Relaxed structures from a DFT study of SiH4 adsorbed on hydroxylated monoclinic HfO2(001), with 7.6 bridging OH per nm²

They can include metastable forms and reference structures, such as a clean host or a free molecule. Learned potentials proposed many of the starting structures, and made any amorphous part.

A slab (H20Hf32O72Si), relaxed in r2SCAN+rVV10 with the first 36 atoms held:
125
Lattice="10.179 0 0 0 10.3684 0 0 0 28" pbc="T T F"
H 3.292 1.962 5
H 8.381 1.962 5.001
H 3.289 7.146 5
H 8.379 7.145 5
O 3.831 1.323 5.473
O 8.92 1.323 5.473
O 3.829 6.508 5.472
O 8.919 6.507 5.472
H 0.565 0.193 5.641
H 5.654 0.192 5.641
H 0.564 5.377 5.64
H 5.653 5.374 5.643
O 4.339 3.885 5.775
O 9.429 3.885 5.775
O 4.34 9.069 5.774
O 9.429 9.069 5.774
O 1.188 0.791 6.1
O 6.277 0.791 6.099
O 1.187 5.975 6.099
O 6.276 5.973 6.1
Hf 2.993 4.966 6.691
Hf 8.083 4.966 6.691
Hf 2.994 10.15 6.691
Hf 8.083 10.15 6.691
Hf 5.069 2.405 6.925
Hf 10.159 2.406 6.925
Hf 5.069 7.59 6.924
Hf 10.158 7.59 6.924
O 1.733 3.438 7.218
O 6.823 3.437 7.218
O 1.733 8.621 7.218
O 6.823 8.621 7.218
O 3.591 1.225 8.029
O 8.681 1.225 8.029
O 3.591 6.409 8.028
O 8.681 6.409 8.028
O 4.034 3.887 8.312
O 9.123 3.887 8.312
O 4.035 9.072 8.312
O 9.123 9.071 8.313
O 0.815 1.643 8.834
O 5.905 1.642 8.835
O 0.815 6.827 8.834
O 5.904 6.827 8.834
Hf 2.463 2.771 9.203
Hf 7.552 2.772 9.203
Hf 2.463 7.955 9.202
Hf 7.551 7.956 9.204
Hf 4.701 0.217 9.657
Hf 9.789 0.218 9.655
Hf 4.699 5.402 9.655
Hf 9.788 5.402 9.655
O 1.296 4.257 9.947
O 6.386 4.257 9.948
O 1.299 9.443 9.945
O 6.388 9.442 9.95
O 3.13 1.327 10.598
O 8.219 1.327 10.598
O 3.13 6.511 10.596
O 8.218 6.512 10.598
O 3.621 3.839 10.877
O 8.711 3.839 10.876
O 3.624 9.023 10.877
O 8.712 9.024 10.881
O 0.364 0.905 11.531
O 5.452 0.904 11.535
O 0.362 6.089 11.531
O 5.453 6.09 11.532
Hf 2.055 4.949 11.818
Hf 7.145 4.949 11.82
Hf 2.054 10.13 11.819
Hf 7.148 10.134 11.825
Hf 4.284 2.398 12.273
Hf 9.377 2.398 12.272
Hf 4.293 7.586 12.273
Hf 9.376 7.583 12.274
O 0.857 3.513 12.628
O 5.943 3.512 12.627
O 0.865 8.684 12.619
O 5.955 8.693 12.63
O 2.705 1.28 13.173
O 7.802 1.284 13.173
O 2.718 6.464 13.168
O 7.8 6.467 13.173
O 3.169 3.946 13.439
O 8.259 3.948 13.436
O 3.175 9.131 13.439
O 8.268 9.138 13.452
O 4.989 1.76 14.269
O 10.088 1.757 14.26
O 5.004 6.943 14.273
O 10.095 6.931 14.265
Hf 1.675 2.762 14.541
Hf 6.76 2.761 14.54
Hf 1.682 7.936 14.535
Hf 6.77 7.949 14.55
Hf 3.743 0.213 14.792
Hf 8.834 0.225 14.809
Hf 3.75 5.398 14.789
Hf 8.836 5.395 14.79
O 0.481 4.394 15.344
O 5.572 4.399 15.344
O 0.482 9.562 15.313
O 5.568 9.586 15.336
O 2.394 1.293 15.725
O 7.443 1.28 15.708
O 2.401 6.472 15.717
O 7.493 6.478 15.72
H 1.102 5.001 15.795
H 6.193 5.005 15.797
H 1.095 10.156 15.789
H 6.189 10.213 15.765
O 2.922 3.847 15.994
O 8.013 3.837 15.991
O 2.915 9.031 15.996
O 8.01 9.037 16.011
H 3.459 3.203 16.461
H 8.554 3.192 16.454
H 3.445 8.387 16.471
H 8.548 8.384 16.465
H 9.903 1.477 17.025
H 1.288 0.092 18.246
Si 0.549 1.372 18.266
H 1.458 2.536 18.332
H 9.786 1.4 19.41

A slab (H20Hf32O72Si), relaxed in r2SCAN+rVV10 with the first 36 atoms held:
125
Lattice="10.179 0 0 0 10.3684 0 0 0 28" pbc="T T F"
H 3.292 1.962 5
H 8.381 1.962 5.001
H 3.289 7.146 5
H 8.379 7.145 5
O 3.831 1.323 5.473
O 8.92 1.323 5.473
O 3.829 6.508 5.472
O 8.919 6.507 5.472
H 0.565 0.193 5.641
H 5.654 0.192 5.641
H 0.564 5.377 5.64
H 5.653 5.374 5.643
O 4.339 3.885 5.775
O 9.429 3.885 5.775
O 4.34 9.069 5.774
O 9.429 9.069 5.774
O 1.188 0.791 6.1
O 6.277 0.791 6.099
O 1.187 5.975 6.099
O 6.276 5.973 6.1
Hf 2.993 4.966 6.691
Hf 8.083 4.966 6.691
Hf 2.994 10.15 6.691
Hf 8.083 10.15 6.691
Hf 5.069 2.405 6.925
Hf 10.159 2.406 6.925
Hf 5.069 7.59 6.924
Hf 10.158 7.59 6.924
O 1.733 3.438 7.218
O 6.823 3.437 7.218
O 1.733 8.621 7.218
O 6.823 8.621 7.218
O 3.591 1.225 8.029
O 8.681 1.225 8.029
O 3.591 6.409 8.028
O 8.681 6.409 8.028
O 4.039 3.888 8.31
O 9.122 3.889 8.314
O 4.035 9.071 8.308
O 9.122 9.07 8.31
O 0.813 1.65 8.838
O 5.904 1.644 8.833
O 0.808 6.835 8.842
O 5.907 6.826 8.836
Hf 2.465 2.775 9.2
Hf 7.548 2.777 9.203
Hf 2.464 7.953 9.197
Hf 7.555 7.953 9.204
Hf 4.696 0.217 9.65
Hf 9.791 0.216 9.65
Hf 4.709 5.398 9.659
Hf 9.787 5.401 9.66
O 1.306 4.276 9.927
O 1.303 9.448 9.931
O 6.386 9.439 9.941
O 6.393 4.262 9.96
O 3.13 1.326 10.593
O 8.215 1.328 10.592
O 3.133 6.511 10.599
O 8.211 6.512 10.623
O 3.628 3.837 10.866
O 8.711 3.845 10.878
O 3.621 9.019 10.871
O 8.71 9.017 10.873
O 0.349 0.883 11.53
O 5.457 0.903 11.52
O 0.349 6.069 11.547
O 5.454 6.086 11.545
Hf 2.056 4.94 11.813
Hf 2.046 10.123 11.811
Hf 7.152 10.141 11.798
Hf 7.158 4.954 11.851
Hf 4.293 2.396 12.263
Hf 9.38 2.407 12.264
Hf 4.262 7.571 12.263
Hf 9.372 7.574 12.288
O 0.894 3.459 12.564
O 5.97 3.494 12.617
O 0.856 8.677 12.606
O 5.935 8.703 12.623
O 2.717 1.266 13.155
O 7.802 1.28 13.159
O 2.696 6.456 13.169
O 7.773 6.473 13.254
O 3.185 3.938 13.42
O 3.161 9.117 13.434
O 8.258 9.137 13.428
O 8.297 3.945 13.456
O 4.997 1.744 14.247
O 10.088 1.76 14.243
O 4.988 6.939 14.256
O 10.071 6.974 14.265
Hf 1.698 2.732 14.503
Hf 6.775 2.738 14.519
Hf 6.71 7.996 14.484
Hf 1.67 7.951 14.56
Hf 3.737 0.206 14.781
Hf 8.846 0.22 14.762
Hf 3.72 5.394 14.789
Hf 8.915 5.402 14.863
O 0.567 4.407 15.16
O 5.53 4.359 15.315
O 0.503 9.617 15.296
O 5.567 9.614 15.316
H 6.211 10.319 15.597
O 7.415 1.202 15.692
O 2.396 1.286 15.71
H 6.154 5.004 15.7
O 2.413 6.501 15.723
H 1.086 4.931 15.798
O 7.312 6.443 15.808
H 1.116 10.232 15.752
O 8.027 3.766 15.904
O 8.032 8.965 15.902
O 2.897 3.836 15.98
O 2.929 9.038 15.994
H 3.425 3.209 16.478
H 3.428 8.398 16.506
H 9.282 5.843 16.726
H 7.72 9.139 16.796
H 8.006 3.638 16.854
Si 7.794 6.592 17.449
H 6.533 7.362 17.842
H 8.815 7.489 18.05
H 7.621 5.323 18.21

A slab (H20Hf32O72Si), relaxed in r2SCAN+rVV10 with the first 36 atoms held:
125
Lattice="10.179 0 0 0 10.3684 0 0 0 28" pbc="T T F"
H 3.292 1.962 5
H 8.381 1.962 5.001
H 3.289 7.146 5
H 8.379 7.145 5
O 3.831 1.323 5.473
O 8.92 1.323 5.473
O 3.829 6.508 5.472
O 8.919 6.507 5.472
H 0.565 0.193 5.641
H 5.654 0.192 5.641
H 0.564 5.377 5.64
H 5.653 5.374 5.643
O 4.339 3.885 5.775
O 9.429 3.885 5.775
O 4.34 9.069 5.774
O 9.429 9.069 5.774
O 1.188 0.791 6.1
O 6.277 0.791 6.099
O 1.187 5.975 6.099
O 6.276 5.973 6.1
Hf 2.993 4.966 6.691
Hf 8.083 4.966 6.691
Hf 2.994 10.15 6.691
Hf 8.083 10.15 6.691
Hf 5.069 2.405 6.925
Hf 10.159 2.406 6.925
Hf 5.069 7.59 6.924
Hf 10.158 7.59 6.924
O 1.733 3.438 7.218
O 6.823 3.437 7.218
O 1.733 8.621 7.218
O 6.823 8.621 7.218
O 3.591 1.225 8.029
O 8.681 1.225 8.029
O 3.591 6.409 8.028
O 8.681 6.409 8.028
O 4.034 3.887 8.312
O 9.123 3.887 8.312
O 4.035 9.072 8.311
O 9.123 9.072 8.313
O 0.814 1.644 8.835
O 5.905 1.642 8.834
O 0.815 6.827 8.834
O 5.904 6.827 8.834
Hf 2.463 2.771 9.202
Hf 7.552 2.771 9.203
Hf 2.463 7.955 9.202
Hf 7.551 7.956 9.204
Hf 4.702 0.217 9.657
Hf 9.789 0.218 9.656
Hf 4.698 5.402 9.655
Hf 9.789 5.402 9.654
O 1.296 4.256 9.947
O 6.386 4.257 9.947
O 1.299 9.446 9.943
O 6.388 9.443 9.951
O 3.131 1.327 10.598
O 8.218 1.327 10.6
O 3.129 6.511 10.596
O 8.219 6.511 10.597
O 3.62 3.839 10.877
O 8.711 3.838 10.876
O 3.625 9.023 10.875
O 8.712 9.024 10.881
O 0.361 0.903 11.534
O 5.453 0.904 11.536
O 0.36 6.086 11.531
O 5.453 6.09 11.531
Hf 2.053 4.947 11.819
Hf 7.144 4.949 11.818
Hf 2.055 10.13 11.818
Hf 7.149 10.136 11.827
Hf 4.283 2.397 12.273
Hf 9.376 2.399 12.275
Hf 4.292 7.585 12.271
Hf 9.377 7.584 12.272
O 0.856 3.511 12.63
O 5.942 3.512 12.626
O 0.869 8.679 12.611
O 5.957 8.691 12.627
O 2.704 1.279 13.171
O 7.801 1.285 13.181
O 2.719 6.462 13.166
O 7.799 6.469 13.17
O 3.168 3.944 13.441
O 8.257 3.95 13.433
O 3.176 9.13 13.435
O 8.271 9.141 13.454
O 4.989 1.76 14.267
O 10.083 1.762 14.273
O 5.003 6.942 14.272
O 10.096 6.931 14.261
Hf 1.675 2.76 14.548
Hf 6.758 2.761 14.538
Hf 1.685 7.933 14.529
Hf 6.768 7.951 14.545
Hf 3.741 0.213 14.79
Hf 8.834 0.227 14.819
Hf 3.749 5.396 14.789
Hf 8.836 5.399 14.785
O 0.477 4.396 15.348
O 5.569 4.399 15.342
O 0.49 9.559 15.297
O 5.567 9.587 15.333
O 2.398 1.294 15.721
O 7.428 1.277 15.719
O 2.399 6.47 15.715
O 7.495 6.482 15.718
H 1.101 5.008 15.79
H 6.192 5.004 15.794
H 1.095 10.152 15.784
H 6.188 10.22 15.755
O 2.92 3.848 15.999
O 8.004 3.845 15.979
O 2.915 9.027 15.992
O 8.008 9.032 16.01
H 3.458 3.199 16.457
H 8.534 3.234 16.496
H 3.451 8.384 16.462
H 8.543 8.369 16.454
H 9.868 0.997 17.014
Si 9.213 1.141 18.346
H 8.629 2.501 18.417
H 8.18 0.104 18.523
H 0.102 1.007 19.364

A slab (H20Hf32O72Si), relaxed in r2SCAN+rVV10 with the first 36 atoms held:
125
Lattice="10.179 0 0 0 10.3684 0 0 0 28" pbc="T T F"
H 3.292 1.962 5
H 8.381 1.962 5.001
H 3.289 7.146 5
H 8.379 7.145 5
O 3.831 1.323 5.473
O 8.92 1.323 5.473
O 3.829 6.508 5.472
O 8.919 6.507 5.472
H 0.565 0.193 5.641
H 5.654 0.192 5.641
H 0.564 5.377 5.64
H 5.653 5.374 5.643
O 4.339 3.885 5.775
O 9.429 3.885 5.775
O 4.34 9.069 5.774
O 9.429 9.069 5.774
O 1.188 0.791 6.1
O 6.277 0.791 6.099
O 1.187 5.975 6.099
O 6.276 5.973 6.1
Hf 2.993 4.966 6.691
Hf 8.083 4.966 6.691
Hf 2.994 10.15 6.691
Hf 8.083 10.15 6.691
Hf 5.069 2.405 6.925
Hf 10.159 2.406 6.925
Hf 5.069 7.59 6.924
Hf 10.158 7.59 6.924
O 1.733 3.438 7.218
O 6.823 3.437 7.218
O 1.733 8.621 7.218
O 6.823 8.621 7.218
O 3.591 1.225 8.029
O 8.681 1.225 8.029
O 3.591 6.409 8.028
O 8.681 6.409 8.028
O 4.034 3.887 8.312
O 9.123 3.887 8.312
O 4.035 9.072 8.311
O 9.123 9.072 8.313
O 0.814 1.644 8.835
O 5.905 1.642 8.834
O 0.815 6.827 8.834
O 5.904 6.827 8.834
Hf 2.463 2.771 9.202
Hf 7.553 2.771 9.203
Hf 2.463 7.955 9.202
Hf 7.551 7.956 9.204
Hf 4.702 0.217 9.657
Hf 9.789 0.218 9.656
Hf 4.699 5.402 9.655
Hf 9.789 5.402 9.654
O 1.296 4.256 9.947
O 6.386 4.257 9.947
O 1.299 9.445 9.943
O 6.388 9.443 9.951
O 3.131 1.327 10.598
O 8.218 1.327 10.6
O 3.129 6.511 10.596
O 8.219 6.511 10.597
O 3.621 3.839 10.877
O 8.711 3.838 10.876
O 3.625 9.022 10.875
O 8.712 9.024 10.881
O 0.361 0.903 11.534
O 5.453 0.904 11.536
O 0.36 6.086 11.531
O 5.453 6.09 11.531
Hf 2.053 4.947 11.819
Hf 7.144 4.948 11.818
Hf 2.055 10.13 11.818
Hf 7.149 10.135 11.827
Hf 4.283 2.397 12.273
Hf 9.376 2.399 12.275
Hf 4.292 7.585 12.271
Hf 9.377 7.584 12.272
O 0.856 3.511 12.63
O 5.942 3.512 12.627
O 0.868 8.679 12.611
O 5.957 8.691 12.627
O 2.704 1.279 13.171
O 7.801 1.285 13.181
O 2.719 6.462 13.166
O 7.799 6.469 13.17
O 3.168 3.944 13.441
O 8.257 3.949 13.433
O 3.176 9.129 13.435
O 8.271 9.141 13.454
O 4.989 1.76 14.267
O 10.084 1.761 14.273
O 5.003 6.942 14.272
O 10.096 6.931 14.261
Hf 1.675 2.76 14.548
Hf 6.758 2.761 14.538
Hf 1.685 7.933 14.53
Hf 6.769 7.95 14.545
Hf 3.741 0.213 14.79
Hf 8.834 0.227 14.819
Hf 3.749 5.396 14.789
Hf 8.836 5.399 14.785
O 0.477 4.395 15.348
O 5.569 4.399 15.343
O 0.489 9.558 15.298
O 5.567 9.586 15.333
O 2.398 1.294 15.721
O 7.43 1.278 15.72
O 2.399 6.47 15.715
O 7.495 6.481 15.718
H 1.1 5.006 15.792
H 6.192 5.003 15.794
H 1.094 10.15 15.786
H 6.188 10.218 15.758
O 2.919 3.848 15.999
O 8.004 3.845 15.979
O 2.915 9.027 15.993
O 8.008 9.032 16.01
H 3.458 3.199 16.457
H 8.538 3.232 16.49
H 3.451 8.384 16.462
H 8.542 8.37 16.456
H 9.876 1.012 17.009
Si 9.228 1.142 18.346
H 8.631 2.496 18.428
H 8.205 0.095 18.523
H 0.123 1.01 19.358

A slab (H20Hf32O72Si), relaxed in r2SCAN+rVV10 with the first 36 atoms held:
125
Lattice="10.179 0 0 0 10.3684 0 0 0 28" pbc="T T F"
H 3.292 1.962 5
H 8.381 1.962 5.001
H 3.289 7.146 5
H 8.379 7.145 5
O 3.831 1.323 5.473
O 8.92 1.323 5.473
O 3.829 6.508 5.472
O 8.919 6.507 5.472
H 0.565 0.193 5.641
H 5.654 0.192 5.641
H 0.564 5.377 5.64
H 5.653 5.374 5.643
O 4.339 3.885 5.775
O 9.429 3.885 5.775
O 4.34 9.069 5.774
O 9.429 9.069 5.774
O 1.188 0.791 6.1
O 6.277 0.791 6.099
O 1.187 5.975 6.099
O 6.276 5.973 6.1
Hf 2.993 4.966 6.691
Hf 8.083 4.966 6.691
Hf 2.994 10.15 6.691
Hf 8.083 10.15 6.691
Hf 5.069 2.405 6.925
Hf 10.159 2.406 6.925
Hf 5.069 7.59 6.924
Hf 10.158 7.59 6.924
O 1.733 3.438 7.218
O 6.823 3.437 7.218
O 1.733 8.621 7.218
O 6.823 8.621 7.218
O 3.591 1.225 8.029
O 8.681 1.225 8.029
O 3.591 6.409 8.028
O 8.681 6.409 8.028
O 4.034 3.887 8.312
O 9.123 3.887 8.312
O 4.035 9.072 8.311
O 9.123 9.072 8.313
O 0.814 1.644 8.835
O 5.905 1.642 8.834
O 0.815 6.827 8.834
O 5.904 6.827 8.834
Hf 2.463 2.771 9.202
Hf 7.553 2.771 9.203
Hf 2.463 7.955 9.202
Hf 7.551 7.956 9.204
Hf 4.702 0.217 9.657
Hf 9.789 0.218 9.656
Hf 4.699 5.402 9.655
Hf 9.789 5.402 9.654
O 1.296 4.256 9.947
O 6.386 4.257 9.947
O 1.299 9.445 9.943
O 6.388 9.443 9.951
O 3.131 1.327 10.598
O 8.218 1.327 10.6
O 3.129 6.511 10.596
O 8.219 6.511 10.597
O 3.621 3.839 10.877
O 8.711 3.838 10.876
O 3.625 9.022 10.875
O 8.712 9.024 10.881
O 0.362 0.903 11.534
O 5.453 0.904 11.536
O 0.36 6.086 11.531
O 5.453 6.09 11.531
Hf 2.053 4.947 11.819
Hf 7.144 4.949 11.818
Hf 2.055 10.13 11.818
Hf 7.149 10.135 11.827
Hf 4.283 2.397 12.273
Hf 9.376 2.399 12.275
Hf 4.292 7.585 12.271
Hf 9.377 7.584 12.272
O 0.856 3.511 12.63
O 5.942 3.512 12.627
O 0.868 8.679 12.611
O 5.957 8.691 12.627
O 2.704 1.279 13.171
O 7.801 1.285 13.181
O 2.719 6.462 13.166
O 7.799 6.469 13.17
O 3.168 3.944 13.441
O 8.257 3.95 13.433
O 3.176 9.129 13.435
O 8.271 9.141 13.454
O 4.989 1.76 14.267
O 10.084 1.761 14.272
O 5.003 6.942 14.272
O 10.096 6.931 14.261
Hf 1.675 2.76 14.548
Hf 6.758 2.761 14.538
Hf 1.685 7.933 14.53
Hf 6.769 7.95 14.546
Hf 3.741 0.213 14.79
Hf 8.834 0.227 14.819
Hf 3.749 5.396 14.789
Hf 8.836 5.399 14.785
O 0.477 4.395 15.348
O 5.569 4.398 15.342
O 0.489 9.559 15.298
O 5.567 9.587 15.333
O 2.398 1.294 15.721
O 7.429 1.277 15.719
O 2.399 6.47 15.715
O 7.496 6.482 15.718
H 1.101 5.007 15.791
H 6.192 5.003 15.794
H 1.095 10.151 15.785
H 6.188 10.22 15.755
O 2.92 3.848 15.998
O 8.004 3.844 15.979
O 2.915 9.027 15.992
O 8.008 9.032 16.011
H 3.459 3.199 16.456
H 8.536 3.232 16.493
H 3.452 8.384 16.461
H 8.543 8.37 16.455
H 9.879 1.021 17.002
Si 9.242 1.147 18.344
H 8.632 2.494 18.429
H 8.232 0.089 18.533
H 0.149 1.03 19.346

A slab (H20Hf32O72Si), relaxed in r2SCAN+rVV10 with the first 36 atoms held:
125
Lattice="10.179 0 0 0 10.3684 0 0 0 28" pbc="T T F"
H 3.292 1.962 5
H 8.381 1.962 5.001
H 3.289 7.146 5
H 8.379 7.145 5
O 3.831 1.323 5.473
O 8.92 1.323 5.473
O 3.829 6.508 5.472
O 8.919 6.507 5.472
H 0.565 0.193 5.641
H 5.654 0.192 5.641
H 0.564 5.377 5.64
H 5.653 5.374 5.643
O 4.339 3.885 5.775
O 9.429 3.885 5.775
O 4.34 9.069 5.774
O 9.429 9.069 5.774
O 1.188 0.791 6.1
O 6.277 0.791 6.099
O 1.187 5.975 6.099
O 6.276 5.973 6.1
Hf 2.993 4.966 6.691
Hf 8.083 4.966 6.691
Hf 2.994 10.15 6.691
Hf 8.083 10.15 6.691
Hf 5.069 2.405 6.925
Hf 10.159 2.406 6.925
Hf 5.069 7.59 6.924
Hf 10.158 7.59 6.924
O 1.733 3.438 7.218
O 6.823 3.437 7.218
O 1.733 8.621 7.218
O 6.823 8.621 7.218
O 3.591 1.225 8.029
O 8.681 1.225 8.029
O 3.591 6.409 8.028
O 8.681 6.409 8.028
O 4.034 3.887 8.312
O 9.123 3.887 8.312
O 4.035 9.072 8.311
O 9.123 9.072 8.313
O 0.814 1.644 8.835
O 5.905 1.642 8.835
O 0.815 6.827 8.834
O 5.904 6.827 8.834
Hf 2.463 2.771 9.202
Hf 7.553 2.771 9.203
Hf 2.463 7.955 9.202
Hf 7.551 7.956 9.204
Hf 4.702 0.217 9.657
Hf 9.789 0.218 9.656
Hf 4.699 5.402 9.655
Hf 9.789 5.402 9.654
O 1.296 4.256 9.947
O 6.386 4.257 9.947
O 1.299 9.446 9.943
O 6.389 9.443 9.951
O 3.131 1.327 10.598
O 8.218 1.327 10.601
O 3.129 6.511 10.596
O 8.219 6.511 10.597
O 3.621 3.839 10.877
O 8.711 3.838 10.876
O 3.625 9.022 10.875
O 8.712 9.024 10.881
O 0.361 0.903 11.535
O 5.453 0.904 11.536
O 0.36 6.086 11.531
O 5.453 6.089 11.531
Hf 2.053 4.947 11.819
Hf 7.144 4.949 11.818
Hf 2.055 10.13 11.818
Hf 7.149 10.135 11.827
Hf 4.283 2.397 12.273
Hf 9.376 2.399 12.275
Hf 4.292 7.585 12.271
Hf 9.377 7.584 12.272
O 0.856 3.511 12.63
O 5.942 3.512 12.627
O 0.869 8.679 12.611
O 5.957 8.691 12.627
O 2.704 1.279 13.171
O 7.801 1.285 13.181
O 2.719 6.462 13.166
O 7.799 6.469 13.17
O 3.168 3.944 13.441
O 8.257 3.95 13.433
O 3.176 9.129 13.435
O 8.271 9.141 13.454
O 4.989 1.76 14.267
O 10.083 1.762 14.273
O 5.003 6.942 14.272
O 10.096 6.931 14.261
Hf 1.675 2.76 14.548
Hf 6.758 2.761 14.538
Hf 1.685 7.933 14.53
Hf 6.769 7.95 14.546
Hf 3.741 0.213 14.79
Hf 8.834 0.227 14.819
Hf 3.749 5.396 14.789
Hf 8.836 5.399 14.785
O 0.477 4.396 15.348
O 5.569 4.399 15.342
O 0.49 9.559 15.297
O 5.567 9.586 15.332
O 2.398 1.294 15.721
O 7.428 1.277 15.719
O 2.399 6.47 15.715
O 7.495 6.482 15.718
H 1.101 5.007 15.791
H 6.192 5.004 15.794
H 1.095 10.152 15.784
H 6.188 10.22 15.754
O 2.92 3.848 15.998
O 8.004 3.844 15.978
O 2.915 9.027 15.992
O 8.009 9.032 16.01
H 3.458 3.199 16.457
H 8.535 3.234 16.495
H 3.452 8.384 16.461
H 8.543 8.369 16.454
H 9.867 0.998 17.006
Si 9.22 1.139 18.342
H 8.63 2.496 18.418
H 8.192 0.098 18.528
H 0.116 1.011 19.353

A slab (H20Hf32O72Si), relaxed in r2SCAN+rVV10 with the first 36 atoms held:
125
Lattice="10.179 0 0 0 10.3684 0 0 0 28" pbc="T T F"
H 3.292 1.962 5
H 8.381 1.962 5.001
H 3.289 7.146 5
H 8.379 7.145 5
O 3.831 1.323 5.473
O 8.92 1.323 5.473
O 3.829 6.508 5.472
O 8.919 6.507 5.472
H 0.565 0.193 5.641
H 5.654 0.192 5.641
H 0.564 5.377 5.64
H 5.653 5.374 5.643
O 4.339 3.885 5.775
O 9.429 3.885 5.775
O 4.34 9.069 5.774
O 9.429 9.069 5.774
O 1.188 0.791 6.1
O 6.277 0.791 6.099
O 1.187 5.975 6.099
O 6.276 5.973 6.1
Hf 2.993 4.966 6.691
Hf 8.083 4.966 6.691
Hf 2.994 10.15 6.691
Hf 8.083 10.15 6.691
Hf 5.069 2.405 6.925
Hf 10.159 2.406 6.925
Hf 5.069 7.59 6.924
Hf 10.158 7.59 6.924
O 1.733 3.438 7.218
O 6.823 3.437 7.218
O 1.733 8.621 7.218
O 6.823 8.621 7.218
O 3.591 1.225 8.029
O 8.681 1.225 8.029
O 3.591 6.409 8.028
O 8.681 6.409 8.028
O 4.034 3.887 8.312
O 9.123 3.887 8.312
O 4.035 9.072 8.311
O 9.123 9.072 8.313
O 0.814 1.644 8.835
O 5.905 1.642 8.834
O 0.815 6.827 8.834
O 5.904 6.827 8.834
Hf 2.463 2.771 9.202
Hf 7.553 2.771 9.203
Hf 2.463 7.955 9.202
Hf 7.551 7.956 9.204
Hf 4.702 0.217 9.657
Hf 9.789 0.218 9.656
Hf 4.699 5.402 9.655
Hf 9.789 5.402 9.654
O 1.296 4.256 9.947
O 6.386 4.257 9.947
O 1.299 9.445 9.943
O 6.388 9.443 9.951
O 3.131 1.327 10.598
O 8.218 1.327 10.6
O 3.129 6.511 10.596
O 8.219 6.511 10.597
O 3.621 3.839 10.877
O 8.711 3.838 10.875
O 3.625 9.022 10.875
O 8.712 9.024 10.881
O 0.361 0.903 11.534
O 5.453 0.904 11.536
O 0.36 6.086 11.531
O 5.453 6.089 11.531
Hf 2.053 4.946 11.819
Hf 7.145 4.948 11.818
Hf 2.055 10.13 11.818
Hf 7.149 10.135 11.827
Hf 4.283 2.397 12.273
Hf 9.376 2.399 12.275
Hf 4.292 7.585 12.271
Hf 9.377 7.584 12.272
O 0.856 3.511 12.63
O 5.942 3.512 12.627
O 0.869 8.679 12.611
O 5.957 8.691 12.627
O 2.704 1.279 13.171
O 7.801 1.285 13.181
O 2.719 6.462 13.166
O 7.799 6.469 13.17
O 3.168 3.944 13.441
O 8.257 3.95 13.433
O 3.176 9.129 13.435
O 8.271 9.141 13.454
O 4.989 1.76 14.267
O 10.083 1.761 14.273
O 5.003 6.942 14.272
O 10.096 6.931 14.261
Hf 1.675 2.76 14.548
Hf 6.758 2.761 14.538
Hf 1.685 7.933 14.53
Hf 6.769 7.95 14.546
Hf 3.741 0.213 14.79
Hf 8.834 0.227 14.819
Hf 3.749 5.396 14.789
Hf 8.836 5.399 14.785
O 0.477 4.395 15.348
O 5.569 4.398 15.343
O 0.49 9.559 15.298
O 5.567 9.586 15.333
O 2.398 1.294 15.721
O 7.429 1.277 15.719
O 2.399 6.47 15.715
O 7.496 6.481 15.718
H 1.101 5.006 15.791
H 6.192 5.003 15.794
H 1.095 10.152 15.785
H 6.188 10.219 15.755
O 2.92 3.848 15.999
O 8.005 3.844 15.979
O 2.916 9.027 15.992
O 8.009 9.032 16.011
H 3.459 3.199 16.456
H 8.538 3.232 16.492
H 3.452 8.383 16.461
H 8.543 8.37 16.455
H 9.874 1.013 17.009
Si 9.227 1.143 18.346
H 8.624 2.494 18.425
H 8.208 0.092 18.526
H 0.123 1.02 19.358
